Relaxed crystal structures

NdPd3H4 (Fm-3m), relaxed in r2SCAN+rVV10:
{"group": "Fm-3m", "cell": {"a": 8.945}, "sites": [["Nd", "4a", 0, 0, 0], ["Nd", "4b", 0.5, 0.5, 0.5], ["Pd", "24d", 0, 0.25, 0.25], ["H", "32f", 0.1524, 0.1524, 0.1524]]}

NdPd3H4 (Pm-3n), relaxed in r2SCAN+rVV10:
{"group": "Pm-3n", "cell": {"a": 5.539}, "sites": [["Nd", "2a", 0, 0, 0], ["Pd", "6c", 0.25, 0, 0.5], ["H", "8e", 0.25, 0.25, 0.25]]}

NdPd4H4 (I4/m), relaxed in r2SCAN+rVV10:
{"group": "I4/m", "cell": {"a": 7.249, "c": 3.795}, "sites": [["Nd", "2a", 0, 0, 0], ["Pd", "8h", 0.1741, 0.3855, 0], ["H", "8h", 0.3778, 0.256, 0]]}

NdPd3H4 (C2), relaxed in r2SCAN+rVV10:
{"group": "C2", "cell": {"a": 10.498, "b": 3.764, "c": 9.542, "beta": 113.74}, "sites": [["Nd", "4c", 0.1383, 0, 0.2032], ["Pd", "4c", 0.8639, 0.5113, 0.0714], ["Pd", "4c", 0.134, 0.4526, 0.4617], ["Pd", "4c", 0.399, 0.4729, 0.3168], ["H", "2a", 0, 0.4876, 0], ["H", "4c", 0.9957, 0.5582, 0.271], ["H", "4c", 0.2664, 0.484, 0.1244], ["H", "4c", 0.2651, 0.5533, 0.3936], ["H", "2b", 0, 0.2147, 0.5]]}

NdPd3H4 (P-421m), relaxed in r2SCAN+rVV10:
{"group": "P-42_1m", "cell": {"a": 9.583, "c": 3.75}, "sites": [["Nd", "4e", 0.1419, 0.6419, 0.7634], ["Pd", "4e", 0.6324, 0.1324, 0.7159], ["Pd", "8f", 0.1383, 0.9019, 0.2379], ["H", "2c", 0, 0.5, 0.2431], ["H", "8f", 0.0025, 0.7659, 0.2684], ["H", "4e", 0.27, 0.77, 0.2881], ["H", "2a", 0, 0, 0]]}

NdPd3H4 (P63/mmc), relaxed in r2SCAN+rVV10:
{"group": "P6_3/mmc", "cell": {"a": 6.388, "c": 4.852}, "sites": [["Nd", "2c", "1/3", "2/3", 0.25], ["Pd", "6h", 0.8537, 0.7074, 0.25], ["H", "2a", 0, 0, 0], ["H", "6h", 0.5534, 0.1068, 0.25]]}

NdPd3H4 (P4mm), relaxed in r2SCAN+rVV10:
{"group": "P4mm", "cell": {"a": 3.821, "c": 6.177}, "sites": [["Nd", "1b", 0.5, 0.5, 0], ["Pd", "1a", 0, 0, 0.2609], ["Pd", "2c", 0.5, 0, 0.6144], ["H", "2c", 0.5, 0, 0.2694], ["H", "1a", 0, 0, 0.9876], ["H", "1b", 0.5, 0.5, 0.6083]]}

NdPd3H4 (I4/mmm), relaxed in r2SCAN+rVV10:
{"group": "I4/mmm", "cell": {"a": 3.914, "c": 23.372}, "sites": [["Nd", "4e", 0, 0, 0.3586], ["Pd", "4c", 0, 0.5, 0], ["Pd", "4e", 0, 0, 0.0856], ["Pd", "4e", 0, 0, 0.2335], ["H", "8g", 0, 0.5, 0.0752], ["H", "4e", 0, 0, 0.1575], ["H", "4d", 0, 0.5, 0.25]]}

NdPd3H4 (P-4n2), relaxed in r2SCAN+rVV10:
{"group": "P-4n2", "cell": {"a": 9.576, "c": 3.741}, "sites": [["Nd", "4g", 0.1415, 0.6415, 0.25], ["Pd", "4g", 0.3668, 0.8668, 0.25], ["Pd", "8i", 0.1377, 0.9026, 0.7509], ["H", "2d", 0, 0.5, 0.75], ["H", "8i", 0.0012, 0.7662, 0.7318], ["H", "4f", 0.7687, 0.7313, 0.25], ["H", "2a", 0, 0, 0]]}

NdPd3H4 (C2), relaxed in r2SCAN+rVV10:
{"group": "C2", "cell": {"a": 10.499, "b": 3.779, "c": 19.04, "beta": 114.01}, "sites": [["Nd", "2a", 0, -0.0189, 0], ["Nd", "4c", 0.274, 0.0011, 0.2011], ["Nd", "2b", 0, 0, 0.5], ["Pd", "4c", -0.0014, 0.4921, 0.1345], ["Pd", "4c", 0.2698, 0.5121, 0.0619], ["Pd", "4c", 0.2686, 0.4478, 0.3299], ["Pd", "4c", 0.5336, 0.4615, 0.2577], ["Pd", "4c", 0.0006, 0.4463, 0.3683], ["Pd", "4c", 0.7366, 0.4565, 0.4397], ["H", "4c", 0.1355, 0.4859, 0.0991], ["H", "4c", 0.1306, 0.5667, 0.2351], ["H", "4c", 0.4026, 0.5111, 0.1623], ["H", "4c", 0.4018, 0.56, 0.2973], ["H", "4c", 0.8656, 0.4447, 0.0369], ["H", "4c", 0.1351, 0.2128, 0.3493], ["H", "4c", 0.14, 0.5678, 0.4636], ["H", "4c", 0.8697, 0.5642, 0.4022]]}

NdPd3H4 (P21212), relaxed in r2SCAN+rVV10:
{"group": "P2_12_12", "cell": {"a": 9.588, "b": 9.54, "c": 3.782}, "sites": [["Nd", "4c", 0.141, 0.6416, 0.7623], ["Pd", "4c", 0.6329, 0.1329, 0.7163], ["Pd", "4c", 0.1381, 0.9009, 0.2112], ["Pd", "4c", 0.9014, 0.8643, 0.7315], ["H", "2b", 0, 0.5, 0.2445], ["H", "4c", 0.0005, 0.7719, 0.3183], ["H", "4c", 0.7663, 1.0017, 0.7921], ["H", "4c", 0.2678, 0.7677, 0.2878], ["H", "2a", 0, 0, 0.9836]]}

NdPd3H4 (Cmm2), relaxed in r2SCAN+rVV10:
{"group": "Cmm2", "cell": {"a": 13.527, "b": 13.52, "c": 3.773}, "sites": [["Nd", "4d", 0.1412, 0, 0.763], ["Nd", "4e", 0, 0.3579, 0.244], ["Pd", "4e", 0, 0.1329, 0.2659], ["Pd", "4d", 0.3673, 0, 0.7056], ["Pd", "8f", 0.2701, 0.1316, 0.213], ["Pd", "8f", 0.1322, 0.2303, 0.7333], ["H", "2a", 0, 0, 0.2337], ["H", "2b", 0, 0.5, 0.7497], ["H", "8f", 0.1358, 0.1348, 0.3106], ["H", "8f", 0.1336, 0.3666, 0.7882], ["H", "4d", 0.2713, 0, 0.3061], ["H", "4e", 0, 0.2328, 0.7429], ["H", "4c", 0.25, 0.25, 0.9858]]}

NdPd3H4 (Imm2), relaxed in r2SCAN+rVV10:
{"group": "Imm2", "cell": {"a": 6.819, "b": 14.733, "c": 5.205}, "sites": [["Nd", "2a", 0, 0, 0], ["Nd", "4d", 0, 0.3469, 0.1768], ["Pd", "2b", 0, 0.5, 0.5952], ["Pd", "4c", 0.2135, 0, 0.4975], ["Pd", "4d", 0, 0.1766, 0.6967], ["Pd", "8e", 0.2291, 0.1639, 0.1864], ["H", "4c", 0.3392, 0, 0.8196], ["H", "4d", 0, 0.3762, 0.6561], ["H", "8e", 0.1822, 0.1182, 0.5041], ["H", "8e", 0.1981, 0.2228, 0.8903]]}

NdPd3H4 (Imm2), relaxed in HSE06+D3:
{"group": "Imm2", "cell": {"a": 6.748, "b": 14.502, "c": 5.131}, "sites": [["Nd", "2a", 0, 0, 0], ["Nd", "4d", 0, 0.3472, 0.1752], ["Pd", "2b", 0, 0.5, 0.5955], ["Pd", "4c", 0.2126, 0, 0.4999], ["Pd", "4d", 0, 0.1769, 0.6915], ["Pd", "8e", 0.2299, 0.1645, 0.1831], ["H", "4c", 0.3383, 0, 0.8203], ["H", "4d", 0, 0.3765, 0.6586], ["H", "8e", 0.1804, 0.1192, 0.5014], ["H", "8e", 0.197, 0.224, 0.8853]]}
